Relaxed structures from a DFT study of C on S's site beside a vacancy of S in the same plane in free-standing monolayer 2H-MoS2

They can include metastable forms and reference structures, such as a clean host or a free molecule. Learned potentials proposed many of the starting structures, and made any amorphous part.

A slab (CMo36S70, charge +2), relaxed in r2SCAN+rVV10:
107
Lattice="19.0338 0 0 -9.5169 16.4837 0 0 0 19" pbc="T T F"
S -0.021 1.836 7.825
S -1.613 4.612 7.892
S 1.585 4.638 7.915
S 0.016 7.341 7.943
S 3.196 1.829 7.978
S 6.353 1.843 8.039
S 15.874 1.842 7.96
S 12.698 1.85 8.045
S 4.748 4.589 8.036
S 14.263 4.608 7.983
S -3.203 7.333 7.961
S 3.18 7.339 8.028
S 12.672 7.329 8.046
S -4.768 10.074 8.028
S -1.588 10.088 8.007
S 1.594 10.079 8.031
S 11.096 10.066 8.047
S -6.339 12.81 8.025
S -3.167 12.826 8.026
S 0.006 12.831 8.034
S 3.175 12.823 8.049
S 6.334 12.8 8.04
S 9.509 12.807 8.026
S -7.896 15.541 7.969
S 7.89 15.536 7.972
S -4.737 15.563 8.009
S -1.578 15.58 8.039
S 1.592 15.581 8.05
S 4.754 15.569 8.036
S 9.52 1.846 8.056
S 7.925 4.586 8.063
S 11.098 4.589 8.063
S 6.341 7.324 8.059
S 9.505 7.326 8.065
S 4.758 10.068 8.053
S 7.923 10.064 8.058
Mo -1.556 2.797 9.438
Mo -0.043 5.481 9.432
Mo 1.54 2.782 9.461
Mo -3.146 5.496 9.479
Mo -1.59 8.218 9.52
Mo -6.342 16.482 9.545
Mo 9.508 16.467 9.477
Mo 6.34 0.005 9.587
Mo 9.523 0.011 9.602
Mo 12.702 0.022 9.596
Mo 15.877 0.011 9.558
Mo 4.738 2.746 9.575
Mo 7.925 2.753 9.61
Mo 11.114 2.754 9.609
Mo 14.334 2.772 9.551
Mo 3.13 5.501 9.563
Mo 6.328 5.492 9.612
Mo 9.516 5.499 9.622
Mo 12.704 5.5 9.598
Mo -4.751 8.242 9.58
Mo 1.57 8.23 9.567
Mo 4.748 8.237 9.608
Mo 7.92 8.241 9.621
Mo 11.099 8.24 9.612
Mo -6.347 10.991 9.591
Mo -3.175 10.985 9.572
Mo 0.001 10.988 9.577
Mo 3.167 10.991 9.602
Mo 6.338 10.984 9.611
Mo 9.518 10.989 9.602
Mo -7.931 13.739 9.562
Mo -4.757 13.74 9.578
Mo -1.586 13.743 9.587
Mo 1.587 13.74 9.598
Mo 4.768 13.742 9.597
Mo 7.924 13.742 9.574
C 0.01 1.786 10.274
S 3.088 1.845 11.077
S 6.318 1.834 11.148
S 12.741 1.858 11.138
S 16.005 1.922 11.064
S 1.444 4.561 11.057
S 4.701 4.575 11.139
S 14.384 4.589 11.091
S -0.054 7.238 11.057
S -3.126 7.268 11.071
S 3.134 7.312 11.14
S 12.707 7.33 11.146
S -1.587 10.04 11.109
S -4.747 10.073 11.135
S 1.566 10.055 11.137
S -6.348 12.835 11.134
S -3.173 12.82 11.134
S -0.005 12.815 11.143
S 9.517 12.841 11.136
S -7.949 15.606 11.088
S -4.774 15.576 11.131
S -1.593 15.572 11.147
S 4.786 15.595 11.133
S 7.954 15.604 11.103
S 9.52 1.835 11.163
S 7.914 4.577 11.172
S 11.122 4.58 11.159
S 6.325 7.32 11.172
S 9.515 7.328 11.175
S 4.745 10.07 11.164
S 7.93 10.08 11.166
S 11.107 10.083 11.159
S 3.173 12.827 11.155
S 6.352 12.833 11.153
S 1.596 15.578 11.152

A slab (CMo36S70), relaxed in r2SCAN+rVV10:
107
Lattice="19.0338 0 0 -9.5169 16.4837 0 0 0 19" pbc="T T F"
S -0.022 1.82 7.808
S 15.86 1.825 7.949
S -1.602 4.617 7.862
S 1.576 4.636 7.941
S 3.208 1.82 7.975
S 12.686 1.837 8.041
S 14.268 4.603 7.976
S -3.196 7.333 7.97
S 0.014 7.333 7.968
S 12.674 7.33 8.049
S -4.765 10.073 8.043
S -1.584 10.088 8.025
S -6.337 12.806 8.048
S -3.164 12.82 8.047
S -7.904 15.539 7.992
S 7.901 15.542 8.003
S -4.734 15.557 8.029
S 4.749 15.562 8.043
S 6.358 1.836 8.052
S 9.52 1.84 8.067
S 4.748 4.59 8.052
S 7.925 4.586 8.078
S 11.096 4.587 8.061
S 3.176 7.336 8.053
S 6.339 7.326 8.083
S 9.507 7.326 8.081
S 1.594 10.078 8.052
S 4.757 10.07 8.081
S 7.923 10.068 8.083
S 11.094 10.07 8.069
S 0.009 12.826 8.057
S 3.174 12.819 8.071
S 6.334 12.808 8.068
S 9.51 12.813 8.054
S -1.573 15.571 8.057
S 1.589 15.571 8.062
Mo 1.534 2.742 9.443
Mo -1.563 2.807 9.403
Mo -0.005 0.024 9.492
Mo 14.328 2.767 9.539
Mo -3.127 5.478 9.463
Mo -0.07 5.471 9.459
Mo -1.589 8.214 9.535
Mo 3.174 0.002 9.553
Mo 6.347 0.001 9.602
Mo 9.523 0.005 9.618
Mo 12.701 0.012 9.605
Mo 15.871 0.027 9.564
Mo 4.739 2.741 9.58
Mo 7.929 2.75 9.623
Mo 11.118 2.756 9.613
Mo 3.123 5.491 9.58
Mo 6.326 5.491 9.629
Mo 9.519 5.495 9.633
Mo 12.711 5.496 9.593
Mo -4.752 8.229 9.583
Mo 1.57 8.227 9.588
Mo 4.745 8.235 9.632
Mo 7.924 8.24 9.642
Mo 11.104 8.24 9.625
Mo -6.341 10.984 9.612
Mo -3.171 10.981 9.594
Mo -0.001 10.983 9.601
Mo 3.166 10.986 9.628
Mo 6.34 10.989 9.637
Mo 9.514 10.993 9.626
Mo -7.925 13.743 9.584
Mo -4.754 13.735 9.598
Mo -1.583 13.736 9.609
Mo 1.589 13.74 9.62
Mo 4.761 13.746 9.62
Mo 7.924 13.751 9.597
C -0.039 1.861 10.319
S 3.083 1.843 11.081
S 12.75 1.86 11.136
S 15.99 1.931 11.068
S 1.425 4.52 11.054
S 14.395 4.58 11.088
S -3.12 7.243 11.083
S -0.061 7.232 11.081
S -1.588 10.029 11.129
S -7.953 15.619 11.096
S -4.775 15.578 11.14
S 7.951 15.636 11.109
S 6.318 1.831 11.158
S 9.529 1.838 11.173
S 4.699 4.562 11.151
S 7.921 4.576 11.184
S 11.136 4.581 11.17
S 3.129 7.301 11.16
S 6.327 7.317 11.192
S 9.522 7.324 11.19
S 12.715 7.316 11.159
S 1.565 10.049 11.163
S -4.744 10.052 11.154
S 4.746 10.069 11.19
S 7.931 10.08 11.192
S 11.109 10.077 11.177
S -6.344 12.831 11.154
S -3.172 12.812 11.156
S -0.003 12.812 11.166
S 3.173 12.827 11.179
S 6.35 12.842 11.176
S 9.521 12.849 11.159
S -1.588 15.569 11.166
S 1.601 15.581 11.17
S 4.786 15.606 11.153

A slab (CMo36S70, net moment 2 μB), relaxed in r2SCAN+rVV10:
107
Lattice="19.0338 0 0 -9.5169 16.4837 0 0 0 19" pbc="T T F"
S -0.009 1.8 7.804
S 3.195 1.822 7.991
S 15.853 1.809 7.973
S -1.594 4.583 7.997
S 1.584 4.625 7.959
S 14.263 4.596 8.006
S -3.202 7.341 7.991
S 0.022 7.336 7.991
S -1.584 10.082 8.043
S -7.903 15.539 7.994
S 7.905 15.542 8.006
S -4.737 15.558 8.036
S 4.749 15.557 8.05
S 6.353 1.836 8.058
S 9.52 1.838 8.075
S 12.691 1.837 8.057
S 4.753 4.588 8.055
S 7.927 4.583 8.082
S 11.098 4.585 8.073
S 3.177 7.333 8.064
S 6.341 7.327 8.085
S 9.509 7.326 8.086
S 12.677 7.33 8.066
S -4.766 10.076 8.056
S 1.594 10.075 8.063
S 4.759 10.069 8.083
S 7.925 10.067 8.084
S 11.097 10.069 8.073
S -6.338 12.809 8.053
S -3.165 12.82 8.055
S 0.007 12.823 8.065
S 3.173 12.816 8.075
S 6.337 12.808 8.069
S 9.513 12.809 8.054
S -1.575 15.57 8.065
S 1.589 15.57 8.07
Mo 0.008 0.033 9.5
Mo -1.508 2.695 9.462
Mo 1.516 2.744 9.462
Mo -3.158 5.525 9.509
Mo -0.021 5.493 9.494
Mo 6.343 0.001 9.609
Mo 9.522 0.004 9.626
Mo 12.702 0.006 9.615
Mo 15.871 0.004 9.575
Mo 4.738 2.745 9.588
Mo 7.927 2.748 9.629
Mo 11.115 2.753 9.624
Mo 14.317 2.767 9.566
Mo 3.141 5.487 9.594
Mo 6.33 5.491 9.632
Mo 9.517 5.494 9.639
Mo 12.703 5.496 9.612
Mo -4.752 8.24 9.606
Mo -1.59 8.214 9.561
Mo 1.574 8.233 9.607
Mo 4.75 8.237 9.637
Mo 7.926 8.24 9.644
Mo 11.102 8.243 9.634
Mo -6.344 10.989 9.62
Mo -3.172 10.984 9.607
Mo 0.001 10.983 9.613
Mo 3.17 10.985 9.633
Mo 6.342 10.99 9.638
Mo 9.516 10.992 9.628
Mo -7.929 13.742 9.59
Mo -4.756 13.736 9.605
Mo -1.583 13.735 9.618
Mo 1.589 13.738 9.627
Mo 4.762 13.739 9.623
Mo 7.932 13.744 9.6
Mo -6.348 16.481 9.562
C -0.027 1.832 10.438
S 3.073 1.845 11.087
S 15.972 1.89 11.08
S 1.465 4.529 11.085
S 14.369 4.588 11.116
S -3.135 7.277 11.126
S -0.043 7.252 11.11
S -1.587 10.037 11.145
S -7.955 15.617 11.11
S -4.778 15.579 11.148
S 7.967 15.622 11.119
S 6.314 1.832 11.165
S 9.524 1.835 11.182
S 12.741 1.852 11.154
S 4.713 4.562 11.161
S 7.92 4.575 11.189
S 11.125 4.579 11.182
S 3.143 7.302 11.17
S 6.332 7.317 11.195
S 9.519 7.325 11.196
S 12.706 7.323 11.172
S -4.75 10.068 11.168
S 1.572 10.057 11.175
S 4.752 10.071 11.193
S 7.932 10.079 11.193
S 11.107 10.08 11.184
S -6.348 12.836 11.162
S -3.174 12.816 11.166
S -0.003 12.813 11.174
S 3.175 12.825 11.184
S 6.355 12.839 11.179
S 9.522 12.845 11.163
S -1.591 15.57 11.173
S 1.599 15.576 11.179
S 4.785 15.589 11.161

A slab (CMo36S70, charge +1, net moment 1 μB), relaxed in r2SCAN+rVV10:
107
Lattice="19.0338 0 0 -9.5169 16.4837 0 0 0 19" pbc="T T F"
S -0.021 1.824 7.817
S -1.607 4.611 7.929
S 1.584 4.634 7.94
S 3.198 1.823 7.986
S 6.356 1.838 8.049
S 12.694 1.844 8.046
S 15.865 1.827 7.961
S 4.75 4.588 8.046
S 14.262 4.607 7.987
S -3.205 7.335 7.974
S 0.019 7.341 7.964
S 3.178 7.337 8.045
S 12.673 7.329 8.05
S -4.767 10.073 8.037
S -1.585 10.084 8.022
S 1.594 10.08 8.043
S -6.336 12.806 8.037
S -3.164 12.821 8.039
S 0.008 12.827 8.048
S 9.511 12.809 8.039
S -7.898 15.537 7.983
S 7.896 15.539 7.992
S -4.734 15.559 8.025
S 4.751 15.564 8.038
S 9.522 1.842 8.063
S 7.926 4.585 8.069
S 11.097 4.588 8.062
S 6.341 7.325 8.07
S 9.507 7.325 8.071
S 4.758 10.069 8.065
S 7.923 10.065 8.067
S 11.094 10.067 8.056
S 3.174 12.82 8.058
S 6.333 12.804 8.052
S -1.573 15.574 8.05
S 1.591 15.575 8.056
Mo -1.557 2.767 9.439
Mo -0.002 0.003 9.489
Mo 1.529 2.757 9.464
Mo -3.158 5.501 9.49
Mo -0.035 5.489 9.46
Mo -1.59 8.212 9.536
Mo 6.346 0.002 9.598
Mo 9.524 0.007 9.613
Mo 12.704 0.013 9.603
Mo 15.871 0.014 9.566
Mo 4.739 2.742 9.582
Mo 7.929 2.751 9.618
Mo 11.117 2.757 9.613
Mo 14.33 2.77 9.551
Mo 3.133 5.497 9.579
Mo 6.328 5.492 9.621
Mo 9.515 5.496 9.627
Mo 12.702 5.497 9.601
Mo -4.756 8.239 9.589
Mo 1.573 8.235 9.585
Mo 4.749 8.238 9.621
Mo 7.924 8.24 9.629
Mo 11.1 8.242 9.619
Mo -3.172 10.983 9.588
Mo 0 10.984 9.593
Mo 3.169 10.987 9.615
Mo 6.34 10.987 9.622
Mo 9.514 10.99 9.612
Mo 12.689 10.986 9.603
Mo -7.926 13.74 9.574
Mo -4.755 13.734 9.591
Mo -1.582 13.737 9.602
Mo 1.59 13.741 9.611
Mo 4.762 13.742 9.608
Mo 7.924 13.74 9.585
Mo -6.343 16.48 9.555
C -0.016 1.808 10.321
S 3.085 1.842 11.082
S 12.746 1.858 11.142
S 15.989 1.909 11.078
S 1.452 4.547 11.065
S 4.707 4.568 11.149
S 14.372 4.586 11.102
S -0.048 7.247 11.08
S -3.135 7.267 11.091
S -1.588 10.034 11.125
S -6.346 12.83 11.146
S -3.171 12.814 11.15
S 9.519 12.842 11.147
S -7.949 15.606 11.097
S -4.772 15.574 11.138
S 4.783 15.594 11.148
S 7.954 15.611 11.107
S 6.321 1.832 11.155
S 9.527 1.837 11.171
S 7.919 4.577 11.179
S 11.123 4.581 11.17
S 3.139 7.311 11.154
S 6.329 7.319 11.182
S 9.517 7.327 11.183
S 12.704 7.325 11.158
S -4.749 10.066 11.15
S 1.57 10.057 11.155
S 4.749 10.071 11.178
S 7.93 10.079 11.178
S 11.105 10.08 11.169
S -0.002 12.813 11.158
S 3.174 12.826 11.169
S 6.35 12.834 11.164
S -1.587 15.569 11.16
S 1.6 15.579 11.165

A slab (CMo36S70, charge +1, net moment 3 μB), relaxed in r2SCAN+rVV10:
107
Lattice="19.0338 0 0 -9.5169 16.4837 0 0 0 19" pbc="T T F"
S -0.01 1.801 7.806
S 3.194 1.823 7.988
S 15.855 1.811 7.971
S -1.598 4.585 7.984
S 1.582 4.625 7.956
S 14.264 4.596 8.002
S -3.203 7.342 7.986
S 0.021 7.336 7.99
S -1.584 10.083 8.04
S -6.34 12.809 8.049
S -7.904 15.538 7.989
S 7.905 15.545 8.005
S -4.737 15.558 8.035
S 4.753 15.559 8.047
S 6.353 1.837 8.058
S 9.523 1.838 8.075
S 12.694 1.838 8.055
S 4.753 4.588 8.056
S 7.927 4.584 8.084
S 11.099 4.586 8.073
S 3.175 7.333 8.064
S 6.341 7.329 8.088
S 9.51 7.327 8.086
S 12.676 7.33 8.064
S -4.766 10.076 8.054
S 1.595 10.076 8.064
S 4.76 10.071 8.084
S 7.924 10.068 8.084
S 11.096 10.07 8.072
S -3.165 12.821 8.053
S 0.009 12.824 8.064
S 3.175 12.818 8.075
S 6.339 12.811 8.068
S 9.513 12.809 8.052
S -1.575 15.572 8.064
S 1.593 15.572 8.07
Mo 0.009 0.03 9.499
Mo -1.512 2.703 9.46
Mo 1.52 2.747 9.455
Mo -3.155 5.525 9.503
Mo -0.034 5.493 9.488
Mo 6.345 0.004 9.607
Mo 9.521 0.005 9.625
Mo 12.707 0.006 9.614
Mo 15.873 0.007 9.576
Mo 4.733 2.745 9.587
Mo 7.929 2.744 9.629
Mo 11.119 2.755 9.622
Mo 14.318 2.769 9.563
Mo 3.139 5.483 9.593
Mo 6.332 5.494 9.632
Mo 9.515 5.496 9.638
Mo 12.704 5.494 9.61
Mo -4.755 8.241 9.603
Mo -1.591 8.213 9.556
Mo 1.575 8.235 9.606
Mo 4.745 8.238 9.638
Mo 7.927 8.238 9.643
Mo 11.104 8.245 9.632
Mo -6.344 10.988 9.616
Mo -3.17 10.987 9.603
Mo -0.002 10.984 9.61
Mo 3.172 10.984 9.632
Mo 6.344 10.994 9.637
Mo 9.513 10.992 9.626
Mo -7.929 13.743 9.587
Mo -4.759 13.737 9.602
Mo -1.582 13.733 9.614
Mo 1.592 13.742 9.626
Mo 4.762 13.743 9.622
Mo 7.935 13.744 9.599
Mo -6.35 16.476 9.558
C -0.038 1.826 10.433
S 3.068 1.843 11.08
S 15.975 1.893 11.079
S 1.456 4.527 11.076
S 14.372 4.59 11.111
S -0.049 7.249 11.104
S -3.135 7.276 11.12
S -1.589 10.037 11.141
S -7.955 15.615 11.111
S -4.781 15.578 11.143
S 7.967 15.623 11.119
S 6.314 1.831 11.161
S 9.527 1.835 11.179
S 12.744 1.854 11.152
S 4.711 4.561 11.157
S 7.921 4.574 11.186
S 11.127 4.58 11.179
S 3.14 7.302 11.167
S 6.331 7.319 11.192
S 9.521 7.326 11.194
S 12.707 7.323 11.169
S -4.75 10.068 11.163
S 1.57 10.059 11.171
S 4.752 10.073 11.192
S 7.932 10.081 11.191
S 11.107 10.082 11.181
S -6.35 12.836 11.159
S -3.175 12.817 11.161
S -0.002 12.814 11.171
S 3.176 12.827 11.182
S 6.358 12.843 11.177
S 9.524 12.845 11.161
S -1.591 15.569 11.168
S 1.602 15.578 11.176
S 4.787 15.591 11.161

A slab (CMo36S70, net moment 2 μB), relaxed in HSE06:
107
Lattice="18.902 0 0 -9.451 16.3696 0 0 0 19" pbc="T T F"
S -0.011 1.783 7.817
S 3.174 1.811 7.994
S 15.738 1.791 7.976
S -1.58 4.554 8.013
S 1.575 4.601 7.966
S 14.162 4.562 8.011
S -3.18 7.294 7.996
S 0.026 7.285 8
S -1.572 10.011 8.05
S -7.846 15.428 7.997
S 7.848 15.432 8.009
S -4.704 15.451 8.039
S 6.309 1.824 8.061
S 9.454 1.825 8.078
S 12.602 1.823 8.062
S 4.723 4.558 8.059
S 7.874 4.552 8.085
S 11.021 4.553 8.076
S 3.156 7.283 8.07
S 6.298 7.277 8.089
S 9.445 7.276 8.089
S 12.59 7.28 8.071
S -4.732 10.008 8.061
S 1.584 10.006 8.069
S 4.727 10 8.088
S 7.871 9.998 8.087
S 11.021 10 8.077
S -6.294 12.72 8.056
S -3.142 12.731 8.06
S 0.007 12.734 8.07
S 3.15 12.726 8.079
S 6.294 12.719 8.072
S 9.449 12.72 8.058
S 4.714 15.446 8.053
S -1.564 15.462 8.069
S 1.577 15.461 8.074
Mo 0.008 0.026 9.493
Mo -1.502 2.668 9.459
Mo 1.51 2.729 9.458
Mo -3.143 5.493 9.506
Mo -0.011 5.46 9.497
Mo 6.299 0.002 9.604
Mo 9.456 0.003 9.622
Mo 12.613 0.005 9.611
Mo 15.759 0.002 9.57
Mo 4.706 2.727 9.585
Mo 7.872 2.729 9.624
Mo 11.037 2.734 9.619
Mo 14.216 2.746 9.565
Mo 3.124 5.449 9.592
Mo 6.288 5.454 9.628
Mo 9.452 5.457 9.634
Mo 12.613 5.457 9.608
Mo -4.719 8.185 9.603
Mo -1.577 8.157 9.562
Mo 1.566 8.178 9.607
Mo 4.719 8.18 9.634
Mo 7.872 8.183 9.639
Mo 11.026 8.186 9.629
Mo -6.299 10.913 9.616
Mo -3.15 10.909 9.604
Mo 0.002 10.907 9.611
Mo 3.148 10.909 9.63
Mo 6.3 10.914 9.633
Mo 9.451 10.916 9.624
Mo -7.873 13.646 9.586
Mo -4.723 13.642 9.601
Mo -1.572 13.64 9.614
Mo 1.578 13.642 9.624
Mo 4.728 13.643 9.619
Mo 7.878 13.648 9.595
Mo -6.304 16.368 9.557
C -0.029 1.821 10.423
S 3.053 1.831 11.075
S 12.649 1.838 11.142
S 15.853 1.867 11.072
S 1.466 4.495 11.077
S 4.685 4.53 11.15
S 14.263 4.557 11.107
S -3.116 7.231 11.119
S -0.037 7.208 11.103
S -1.576 9.969 11.135
S -7.898 15.509 11.098
S -4.746 15.472 11.135
S 4.751 15.478 11.149
S 7.911 15.513 11.105
S 6.271 1.819 11.152
S 9.458 1.823 11.169
S 7.867 4.543 11.177
S 11.047 4.548 11.17
S 3.126 7.253 11.161
S 6.29 7.267 11.183
S 9.455 7.275 11.183
S 12.618 7.271 11.16
S -4.717 9.999 11.157
S 1.563 9.99 11.165
S 4.721 10.002 11.182
S 7.878 10.01 11.181
S 11.031 10.011 11.172
S -6.304 12.747 11.15
S -3.152 12.728 11.154
S -0.003 12.725 11.163
S 3.154 12.736 11.173
S 6.313 12.75 11.166
S 9.457 12.756 11.15
S -1.581 15.462 11.16
S 1.587 15.468 11.167

A slab (CMo36S70, charge -1, net moment 1 μB), relaxed in r2SCAN+rVV10:
107
Lattice="19.0338 0 0 -9.5169 16.4837 0 0 0 19" pbc="T T F"
S -0.015 1.811 7.796
S -1.594 4.588 7.892
S 3.2 1.821 7.984
S 15.857 1.819 7.961
S 1.57 4.625 7.955
S 14.274 4.595 7.996
S -3.19 7.33 7.988
S 0.012 7.323 7.99
S -1.583 10.087 8.042
S -7.913 15.547 8.004
S 7.911 15.549 8.012
S -4.739 15.559 8.041
S 6.354 1.835 8.062
S 9.519 1.837 8.079
S 12.687 1.834 8.052
S 4.75 4.59 8.059
S 7.927 4.584 8.09
S 11.1 4.585 8.075
S 3.174 7.332 8.066
S 6.34 7.327 8.096
S 9.51 7.326 8.096
S 12.679 7.329 8.066
S -4.764 10.074 8.061
S 1.592 10.073 8.069
S 4.757 10.071 8.095
S 7.924 10.069 8.097
S 11.097 10.071 8.085
S -6.341 12.811 8.062
S -3.166 12.821 8.062
S 0.007 12.824 8.072
S 3.173 12.817 8.085
S 6.338 12.813 8.081
S 9.512 12.813 8.067
S -1.576 15.57 8.07
S 1.588 15.568 8.075
S 4.751 15.56 8.054
Mo 1.517 2.735 9.449
Mo -1.516 2.76 9.426
Mo -0.003 0.059 9.501
Mo -3.111 5.486 9.483
Mo -0.073 5.462 9.481
Mo 3.168 0.004 9.563
Mo 6.343 0.001 9.614
Mo 9.522 0.003 9.631
Mo 12.702 0.008 9.617
Mo 15.875 0.021 9.571
Mo 4.736 2.744 9.589
Mo 7.927 2.747 9.634
Mo 11.117 2.752 9.624
Mo 14.319 2.767 9.553
Mo 3.128 5.485 9.589
Mo 6.327 5.49 9.639
Mo 9.521 5.492 9.645
Mo 12.714 5.495 9.606
Mo -4.746 8.228 9.6
Mo -1.588 8.215 9.554
Mo 1.569 8.222 9.603
Mo 4.744 8.234 9.644
Mo 11.107 8.24 9.64
Mo -6.34 10.988 9.627
Mo -3.17 10.983 9.61
Mo -0.001 10.982 9.617
Mo 3.165 10.984 9.641
Mo 6.341 10.992 9.65
Mo 9.516 10.994 9.64
Mo -7.931 13.747 9.599
Mo -4.757 13.738 9.612
Mo -1.584 13.736 9.624
Mo 1.588 13.738 9.634
Mo 4.761 13.745 9.632
Mo 7.932 13.753 9.61
Mo 7.925 8.24 9.655
C -0.039 1.883 10.442
S 3.07 1.848 11.089
S 12.748 1.856 11.149
S 15.985 1.922 11.067
S 1.434 4.508 11.071
S 14.4 4.58 11.102
S -3.114 7.246 11.11
S -0.061 7.227 11.102
S -1.587 10.032 11.145
S -7.965 15.634 11.111
S 7.966 15.645 11.122
S 6.312 1.832 11.168
S 9.527 1.836 11.184
S 4.7 4.56 11.161
S 7.92 4.573 11.194
S 11.139 4.578 11.182
S 3.13 7.294 11.172
S 6.327 7.315 11.203
S 9.524 7.323 11.202
S 12.718 7.314 11.173
S 1.565 10.045 11.177
S -4.743 10.054 11.169
S 4.747 10.069 11.202
S 7.932 10.08 11.204
S 11.111 10.078 11.192
S -6.348 12.838 11.169
S -3.175 12.815 11.17
S -0.003 12.812 11.18
S 3.174 12.826 11.191
S 6.355 12.847 11.188
S 9.522 12.852 11.172
S -4.782 15.583 11.151
S -1.592 15.57 11.178
S 1.6 15.579 11.183
S 4.791 15.604 11.163

A slab (CMo36S70, charge -2), relaxed in r2SCAN+rVV10:
107
Lattice="19.0338 0 0 -9.5169 16.4837 0 0 0 19" pbc="T T F"
S 0.001 1.796 7.782
S -1.592 4.557 7.928
S 3.198 1.823 8.002
S 15.848 1.817 7.971
S 1.564 4.615 7.98
S 14.277 4.596 8.02
S -3.188 7.327 8.009
S 0.007 7.309 8.02
S -7.917 15.548 8.024
S 7.921 15.554 8.024
S 6.354 1.833 8.075
S 9.517 1.834 8.092
S 12.683 1.832 8.062
S 4.752 4.589 8.07
S 7.929 4.583 8.104
S 11.103 4.585 8.09
S 3.169 7.332 8.081
S 6.339 7.329 8.11
S 9.513 7.328 8.112
S 12.683 7.331 8.086
S -4.761 10.074 8.082
S -1.584 10.085 8.061
S 1.588 10.068 8.088
S 4.755 10.072 8.109
S 7.926 10.071 8.113
S 11.101 10.072 8.103
S -6.34 12.814 8.081
S -3.167 12.822 8.081
S 0.005 12.822 8.089
S 3.171 12.815 8.099
S 6.34 12.816 8.093
S 9.515 12.812 8.084
S -4.742 15.559 8.059
S -1.578 15.568 8.086
S 1.585 15.566 8.088
S 4.751 15.56 8.064
Mo 0.002 0.083 9.519
Mo -1.462 2.708 9.451
Mo 1.507 2.726 9.465
Mo -3.1 5.498 9.507
Mo -0.087 5.456 9.516
Mo 3.167 0.004 9.582
Mo 6.342 0.001 9.63
Mo 9.52 0.001 9.645
Mo 12.699 0.007 9.627
Mo 15.876 0.017 9.578
Mo 4.742 2.747 9.603
Mo 7.927 2.745 9.648
Mo 11.115 2.748 9.637
Mo 14.301 2.775 9.568
Mo 3.137 5.486 9.603
Mo 12.715 5.497 9.622
Mo -4.741 8.23 9.622
Mo -1.59 8.219 9.578
Mo 1.565 8.218 9.624
Mo -6.338 10.99 9.647
Mo -3.169 10.985 9.63
Mo -0.003 10.982 9.635
Mo -7.931 13.745 9.619
Mo -4.756 13.74 9.631
Mo -1.584 13.736 9.641
Mo 1.587 13.737 9.648
Mo 4.76 13.745 9.643
Mo 7.936 13.753 9.624
Mo 6.328 5.489 9.651
Mo 9.522 5.492 9.659
Mo 4.742 8.235 9.658
Mo 7.925 8.241 9.669
Mo 11.109 8.242 9.657
Mo 3.163 10.983 9.656
Mo 6.34 10.995 9.663
Mo 9.517 10.994 9.656
C -0.037 1.901 10.503
S 3.068 1.854 11.104
S 15.975 1.918 11.06
S 1.452 4.506 11.091
S 14.401 4.585 11.118
S -3.108 7.249 11.143
S -0.068 7.224 11.133
S -7.969 15.638 11.131
S 7.971 15.65 11.136
S 6.312 1.832 11.184
S 9.526 1.834 11.198
S 12.741 1.853 11.163
S 4.704 4.561 11.174
S 7.921 4.572 11.207
S 11.138 4.575 11.196
S 3.131 7.29 11.188
S 6.326 7.315 11.215
S 9.524 7.322 11.217
S 12.72 7.315 11.19
S -1.587 10.035 11.166
S 1.564 10.043 11.195
S -4.741 10.055 11.19
S 4.746 10.07 11.215
S 7.93 10.081 11.218
S 11.112 10.079 11.209
S -6.348 12.84 11.19
S -3.174 12.817 11.189
S -0.003 12.812 11.196
S 3.174 12.827 11.205
S 6.356 12.851 11.2
S 9.521 12.853 11.188
S -4.784 15.586 11.17
S -1.592 15.57 11.194
S 1.6 15.578 11.196
S 4.794 15.605 11.172
